Relaxed crystal structures

KAu(IO3)4 (P1), relaxed in r2SCAN:
{"group": "P1", "cell": {"a": 5.748, "b": 7.256, "c": 8.15, "alpha": 105.18, "beta": 93.57, "gamma": 112.22}, "sites": [["K", "1a", 0, 0, 0], ["Au", "1a", 0.2222, 0.997, 0.4866], ["I", "1a", 0.309, 0.6858, 0.6977], ["I", "1a", 0.3161, 0.6424, 0.1774], ["I", "1a", 0.6195, 0.3444, 0.8581], ["I", "1a", 0.6917, 0.3077, 0.3497], ["O", "1a", 0.0316, 0.4017, 0.1145], ["O", "1a", 0.0737, 0.763, 0.5856], ["O", "1a", 0.121, 0.8008, 0.2483], ["O", "1a", 0.1592, 0.6809, 0.8854], ["O", "1a", 0.2904, 0.1994, 0.7201], ["O", "1a", 0.3492, 0.2308, 0.3841], ["O", "1a", 0.4485, 0.6522, 0.3869], ["O", "1a", 0.4894, 0.3284, 0.053], ["O", "1a", 0.5683, 0.9411, 0.7748], ["O", "1a", 0.6282, 0.5974, 0.8662], ["O", "1a", 0.6744, 0.0556, 0.2323], ["O", "1a", 0.8315, 0.3289, 0.5628]]}

K2ZnI4 (P21), relaxed in r2SCAN:
{"group": "P2_1", "cell": {"a": 7.908, "b": 8.292, "c": 9.314, "beta": 94.77}, "sites": [["K", "2a", 0.6961, 0.25, 0.4501], ["K", "2a", 0.2644, 0.2257, 0.9246], ["Zn", "2a", 0.1915, 0.2935, 0.3071], ["I", "2a", 0.124, 0.3416, 0.5723], ["I", "2a", 0.9161, 0.3082, 0.1324], ["I", "2a", 0.3592, 1.0272, 0.2639], ["I", "2a", 0.4029, 0.5222, 0.2333]]}

KAlICl3 (Pnma), relaxed in r2SCAN:
{"group": "Pnma", "cell": {"a": 10.469, "b": 7.095, "c": 10.774}, "sites": [["K", "4c", 0.1673, 0.25, 0.188], ["Al", "4c", 0.0775, 0.25, 0.801], ["I", "4c", 0.3904, 0.25, 0.5466], ["Cl", "4c", 0.2539, 0.25, 0.9018], ["Cl", "8d", 0.0654, 0.0007, 0.6879]]}

KAlICl3 (Pna21), relaxed in r2SCAN:
{"group": "Pna2_1", "cell": {"a": 11.072, "b": 11.516, "c": 6.835}, "sites": [["K", "4a", 0.1707, 0.2364, 0], ["Al", "4a", 0.072, 0.8149, 0.055], ["Cl", "4a", 0.0814, 0.6742, 0.2619], ["Cl", "4a", 0.0713, 0.7459, 0.7618], ["Cl", "4a", 0.0891, 0.0882, 0.61], ["I", "4a", 0.2605, 0.9385, 0.0996]]}

K2BeICl3 (P21), relaxed in r2SCAN:
{"group": "P2_1", "cell": {"a": 6.854, "b": 7.535, "c": 8.52, "beta": 97.12}, "sites": [["K", "2a", 0.6832, 0.24, 0.4644], ["K", "2a", 0.165, 0.1821, 0.8971], ["Be", "2a", 0.1712, 0.2631, 0.3064], ["Cl", "2a", 0.1598, 0.3208, 0.5352], ["Cl", "2a", 0.9085, 0.2713, 0.1752], ["Cl", "2a", 0.3144, 0.0394, 0.2708], ["I", "2a", 0.3657, 0.5114, 0.1898]]}

KAlICl3 (Pna21), relaxed in r2SCAN:
{"group": "Pna2_1", "cell": {"a": 10.629, "b": 9.989, "c": 7.765}, "sites": [["K", "4a", 0.2445, 0.2569, 0], ["Al", "4a", 0.0057, 0.8291, 0.0978], ["Cl", "4a", 0.0072, 0.6841, 0.3052], ["I", "4a", 0.007, 0.7001, 0.8164], ["Cl", "4a", 0.1642, 0.0573, 0.6286], ["Cl", "4a", 0.173, 0.9474, 0.128]]}

KAlICl3 (Pna21), relaxed in r2SCAN:
{"group": "Pna2_1", "cell": {"a": 11.552, "b": 9.924, "c": 6.77}, "sites": [["K", "4a", 0.1153, 0.2002, 0], ["Al", "4a", 0.1131, 0.786, 0.0282], ["I", "4a", 0.1014, 0.5657, 0.2139], ["Cl", "4a", 0.1445, 0.7597, 0.7176], ["Cl", "4a", 0.0489, 0.1058, 0.5478], ["Cl", "4a", 0.2421, 0.909, 0.1669]]}

KAlICl3 (P21/c), relaxed in r2SCAN:
{"group": "P2_1/n", "cell": {"a": 7.73, "b": 10.898, "c": 9.813, "beta": 79.62}, "sites": [["K", "4e", 0.3072, 0.2154, 0.2022], ["Al", "4e", 0.2158, 0.0428, 0.6684], ["Cl", "4e", 0.298, 0.8853, 0.545], ["Cl", "4e", 0.2045, 0.2049, 0.5442], ["Cl", "4e", -0.0451, 0.0193, 0.7882], ["I", "4e", 0.4299, 0.0731, 0.835]]}

KAlICl3 (P212121), relaxed in r2SCAN:
{"group": "P2_12_12_1", "cell": {"a": 11.335, "b": 10.343, "c": 6.774}, "sites": [["K", "4a", 0.1068, 0.2623, 0.7136], ["Al", "4a", 0.0427, 0.5025, 0.2063], ["Cl", "4a", 0.0187, 0.531, 0.5184], ["Cl", "4a", 0.1601, 0.3419, 0.1667], ["Cl", "4a", 0.1185, 0.6729, 0.0738], ["I", "4a", 0.8514, 0.4558, 0.0243]]}
